Relaxed crystal structures

TiNb3P8 (Pm), relaxed in r2SCAN:
{"group": "Pm", "cell": {"a": 8.847, "b": 3.249, "c": 7.591, "beta": 119.06}, "sites": [["Ti", "1a", 0.16, 0, 0.2], ["Nb", "1a", 0.8413, 0, 0.7989], ["Nb", "1b", 0.6574, 0.5, 0.1991], ["Nb", "1b", 0.3383, 0.5, 0.7944], ["P", "1a", 0.3945, 0, 0.0915], ["P", "1a", 0.6016, 0, 0.9039], ["P", "1b", 0.9005, 0.5, 0.0953], ["P", "1b", 0.1009, 0.5, 0.9044], ["P", "1a", 0.1319, 0, 0.5193], ["P", "1a", 0.8667, 0, 0.4728], ["P", "1b", 0.631, 0.5, 0.5259], ["P", "1b", 0.3629, 0.5, 0.4695]]}

Nb2P5 (P21/m), relaxed in r2SCAN:
{"group": "P2_1/m", "cell": {"a": 8.439, "b": 3.397, "c": 7.911, "beta": 98.26}, "sites": [["Nb", "2e", 0.3106, 0.75, 0.806], ["Nb", "2e", 0.9537, 0.75, 0.7428], ["P", "2e", 0.1293, 0.25, 0.9453], ["P", "2e", 0.132, 0.25, 0.5965], ["P", "2e", 0.5449, 0.25, 0.8852], ["P", "2e", 0.7315, 0.25, 0.7184], ["P", "2e", 0.42, 0.75, 0.5259]]}

Nb3P7 (Cm), relaxed in r2SCAN:
{"group": "Cm", "cell": {"a": 8.997, "b": 3.342, "c": 10.753, "beta": 96.26}, "sites": [["Nb", "2a", 0.0936, 0, 0.124], ["Nb", "2a", 0.905, 0, 0.8781], ["Nb", "2a", 0.5681, 0, 0.4913], ["P", "2a", 0.3719, 0, 0.0628], ["P", "2a", 0.6284, 0, 0.9413], ["P", "2a", 0.9564, 0, 0.3234], ["P", "2a", 0.0344, 0, 0.6748], ["P", "2a", 0.7082, 0, 0.2902], ["P", "2a", 0.2698, 0, 0.7278], ["P", "2a", 0.2863, 0, 0.5295]]}

Nb2P5 (C2/m), relaxed in r2SCAN:
{"group": "C2/m", "cell": {"a": 9.055, "b": 3.353, "c": 14.88, "beta": 95.46}, "sites": [["Nb", "4i", 0.9349, 0, 0.0884], ["Nb", "4i", 0.691, 0, 0.3673], ["P", "4i", 0.6426, 0, 0.0433], ["P", "4i", 0.336, 0, 0.1965], ["P", "4i", 0.1144, 0, 0.2347], ["P", "4i", 0.4, 0, 0.3395], ["P", "4i", 0.1203, 0, 0.488]]}
